Relaxed structures: I4/mcm W2B(001) on I-42d MgGeP2(001)

1 cell of W2B(001) on 1 of MgGeP2(001), with [100] along [100]; the film is strained by +3.7% and +3.7% in the plane and −2.4% along its normal. The learned potential PET-MAD placed the film on the substrate, for up to three pairs of terminations. DFT then relaxed up to 6 Å on each side of the interface, with the rest of the substrate held and the rest of the film rigid, and the same atoms of each slab alone.

The interface (10 B, 7 Ge, 7 Mg, 14 P and 20 W atoms), relaxed in r2SCAN+rVV10:
58
Lattice="5.7457 0 0 0 5.7457 0 0 0 43.2" pbc="T T F"
P 1.785 5.027 6.932
Mg 2.581 3.058 8.223
Ge 0.434 5.415 8.575
P 4.481 4.212 9.611
P 1.267 1.479 9.715
Mg 2.942 0.008 10.96
Ge 5.731 2.866 11.073
P 1.465 4.161 12.324
P 4.308 1.596 12.373
Mg 0 0 13.674
Ge 2.873 2.873 13.674
P 1.61 1.436 14.997
P 4.136 4.309 14.997
Ge 2.873 0 16.32
Mg 0 2.873 16.32
P 4.309 1.263 17.644
P 1.436 4.483 17.644
Ge 0 0 18.968
Mg 2.873 2.873 18.968
P 1.288 1.43 20.23
P 4.462 4.346 20.358
Ge 0.039 2.823 21.557
Mg 2.809 0.098 21.707
P 1.395 4.119 22.924
P 4.345 1.737 23.008
Mg 5.179 5.309 23.961
Ge 3.137 3.275 24.299
P 1.734 0.32 25.119
W 3.549 4.97 26.398
W 5.584 1.162 26.472
W 2.594 2.105 26.521
W 0.739 4.127 26.48
B 4.575 3.068 27.346
B 1.732 0.197 27.776
W 3.652 1.213 28.733
W 0.676 2.112 28.709
W 2.742 4.021 28.703
W 5.53 4.921 28.693
B 1.709 0.19 29.774
B 4.582 3.067 30.008
W 5.571 1.137 31.045
W 2.65 2.076 31.038
W 0.763 4.058 31.037
W 3.593 4.986 31.043
B 4.587 3.066 32.093
B 1.716 0.193 32.233
W 3.618 1.177 33.352
W 0.729 2.098 33.354
W 2.698 4.032 33.353
W 5.553 4.957 33.354
B 1.714 0.193 34.394
B 4.588 3.068 34.439
W 5.587 1.192 35.637
W 2.711 2.07 35.634
W 0.716 4.063 35.636
W 3.593 4.943 35.634
B 1.714 0.193 36.275
B 4.586 3.069 36.298

The strained slab of I4/mcm W2B(001) alone (10 B and 20 W atoms), relaxed in r2SCAN+rVV10:
30
Lattice="5.7457 0 0 0 5.7457 0 0 0 23.04" pbc="T T F"
W 5.684 1.086 6.629
W 2.628 1.963 6.628
W 0.816 4.143 6.629
W 3.503 5.021 6.629
B 4.594 3.053 7.318
B 1.721 0.181 7.873
W 3.638 1.219 8.839
W 0.683 2.098 8.838
W 2.759 4.01 8.839
W 5.551 4.889 8.839
B 1.721 0.181 9.908
B 4.594 3.054 10.15
W 5.585 1.125 11.175
W 2.665 2.064 11.175
W 0.777 4.045 11.176
W 3.604 4.983 11.175
B 4.594 3.054 12.223
B 1.723 0.18 12.364
W 3.626 1.165 13.483
W 0.737 2.085 13.485
W 2.706 4.02 13.483
W 5.56 4.945 13.484
B 1.721 0.181 14.525
B 4.595 3.056 14.569
W 5.594 1.179 15.767
W 2.719 2.058 15.764
W 0.723 4.051 15.766
W 3.6 4.931 15.765
B 1.721 0.181 16.406
B 4.593 3.057 16.429

The interface (10 B, 7 Ge, 7 Mg, 14 P and 20 W atoms), relaxed in r2SCAN+rVV10:
58
Lattice="5.7457 0 0 0 5.7457 0 0 0 43.2" pbc="T T F"
P 1.785 5.027 6.668
Mg 2.581 3.058 7.959
Ge 0.434 5.415 8.311
P 4.481 4.212 9.347
P 1.267 1.479 9.451
Mg 2.942 0.008 10.695
Ge 5.731 2.866 10.809
P 4.308 1.596 12.108
P 1.465 4.161 12.06
Mg 0 0 13.409
Ge 2.873 2.873 13.409
P 1.61 1.436 14.733
P 4.136 4.309 14.733
Ge 2.873 0 16.056
Mg 0 2.873 16.056
P 4.309 1.263 17.38
P 1.436 4.483 17.38
Ge 0 0 18.703
Mg 2.873 2.873 18.703
P 1.277 1.439 20.015
P 4.474 4.31 20.028
Ge 0.022 2.882 21.331
Mg 2.852 0 21.361
P 4.317 1.62 22.639
P 1.375 4.184 22.725
Ge 2.866 2.881 23.962
Mg 5.556 5.721 24.121
P 2.013 1.103 25.289
B 4.888 3.984 25.924
W 3.006 2.992 26.622
W 3.844 0.087 26.674
W 0.152 2.12 26.678
W 0.999 4.964 26.693
B 4.866 3.972 27.802
B 2.019 1.078 28.004
W 1.006 2.998 28.945
W 0.097 0.086 28.967
W 3.951 2.078 28.959
W 3.027 4.9 28.966
B 2.024 1.083 30.021
B 4.896 3.949 30.23
W 3.908 0.128 31.277
W 0.152 2.028 31.275
W 2.973 2.959 31.276
W 1.073 4.95 31.277
B 4.9 3.954 32.35
B 2.029 1.081 32.42
W 0.143 0.102 33.615
W 3.905 2.063 33.614
W 1.044 2.963 33.615
W 3.008 4.944 33.613
B 4.898 3.954 34.686
B 2.026 1.081 34.905
W 3.947 0.054 35.843
W 0.116 2.115 35.85
W 3.052 3 35.847
W 0.999 4.912 35.846
B 4.898 3.958 36.569

The strained slab of I4/mcm W2B(001) alone (10 B and 20 W atoms), relaxed in r2SCAN+rVV10:
30
Lattice="5.7457 0 0 0 5.7457 0 0 0 24" pbc="T T F"
B 4.885 3.969 6.683
W 3.928 0.071 7.438
W 0.095 2.121 7.438
W 3.037 3.013 7.438
W 0.987 4.926 7.438
B 2.012 1.097 8.4
B 4.885 3.97 8.569
W 0.135 0.106 9.668
W 3.891 2.088 9.67
W 1.021 2.975 9.669
W 3.003 4.965 9.67
B 2.014 1.096 10.849
B 4.884 3.969 10.918
W 3.893 0.145 11.994
W 0.138 2.045 11.992
W 2.959 2.976 11.993
W 1.058 4.967 11.994
B 2.014 1.099 13.137
B 4.885 3.971 13.067
W 0.128 0.119 14.331
W 3.891 2.08 14.331
W 1.029 2.98 14.332
W 2.994 4.961 14.33
B 4.884 3.972 15.403
B 2.012 1.098 15.621
W 3.932 0.071 16.56
W 0.102 2.133 16.567
W 3.038 3.017 16.564
W 0.985 4.929 16.563
B 4.883 3.975 17.286

The interface (10 B, 7 Ge, 7 Mg, 14 P and 20 W atoms), relaxed in r2SCAN+rVV10:
58
Lattice="5.7457 0 0 0 5.7457 0 0 0 43.2" pbc="T T F"
P 1.785 5.027 7.173
Mg 2.581 3.058 8.463
Ge 0.434 5.415 8.816
P 4.481 4.212 9.851
P 1.267 1.479 9.955
Mg 2.942 0.008 11.2
Ge 5.731 2.866 11.313
P 4.308 1.596 12.613
P 1.465 4.161 12.564
Mg 0 0 13.914
Ge 2.873 2.873 13.914
P 1.61 1.436 15.237
P 4.136 4.309 15.237
Ge 2.873 0 16.561
Mg 0 2.873 16.561
P 4.309 1.263 17.884
P 1.436 4.483 17.884
Ge 0 0 19.208
Mg 2.873 2.873 19.208
P 1.261 1.455 20.478
P 4.469 4.337 20.569
Ge 0.029 2.853 21.827
Mg 2.873 0.128 21.867
P 1.416 4.217 23.075
P 4.33 1.718 23.264
Mg 5.307 5.366 24.387
Ge 3.084 3.338 24.51
P 1.749 0.982 24.957
B 3.143 0.498 26.143
B 0.213 3.431 26.264
W 4.99 1.546 26.939
W 2.078 2.467 26.918
W 4.085 4.345 26.86
W 1.177 5.298 26.956
B 3.072 0.524 27.993
B 0.214 3.439 28.19
W 1.202 1.501 29.241
W 4.042 2.406 29.2
W 2.146 4.421 29.245
W 4.955 5.359 29.219
B 0.209 3.427 30.258
B 3.091 0.548 30.504
W 5.012 1.54 31.534
W 2.101 2.464 31.535
W 4.091 4.364 31.532
W 1.167 5.295 31.533
B 3.094 0.544 32.553
B 0.22 3.419 32.8
W 1.239 1.498 33.869
W 4.045 2.398 33.875
W 2.136 4.435 33.873
W 4.945 5.337 33.874
B 0.219 3.417 34.864
B 3.088 0.546 35.328
W 5.04 1.649 36.081
W 1.995 2.496 36.073
W 4.203 4.346 36.086
W 1.134 5.191 36.08

The strained slab of I4/mcm W2B(001) alone (10 B and 20 W atoms), relaxed in r2SCAN+rVV10:
30
Lattice="5.7457 0 0 0 5.7457 0 0 0 23.04" pbc="T T F"
B 3.124 0.548 6.593
B 0.251 3.421 6.616
W 4.996 1.551 7.278
W 2.121 2.42 7.278
W 4.126 4.422 7.278
W 1.253 5.292 7.278
B 3.124 0.548 8.447
B 0.252 3.421 8.519
W 1.257 1.525 9.575
W 4.101 2.416 9.573
W 2.148 4.426 9.574
W 4.992 5.318 9.573
B 0.253 3.421 10.644
B 3.123 0.547 10.844
W 5.043 1.546 11.879
W 2.133 2.47 11.88
W 4.123 4.37 11.877
W 1.198 5.301 11.878
B 3.126 0.549 12.898
B 0.252 3.424 13.145
W 1.271 1.503 14.214
W 4.076 2.404 14.219
W 2.167 4.441 14.218
W 4.977 5.343 14.219
B 0.251 3.422 15.209
B 3.12 0.551 15.672
W 5.072 1.655 16.425
W 2.026 2.502 16.418
W 4.234 4.352 16.43
W 1.166 5.196 16.425
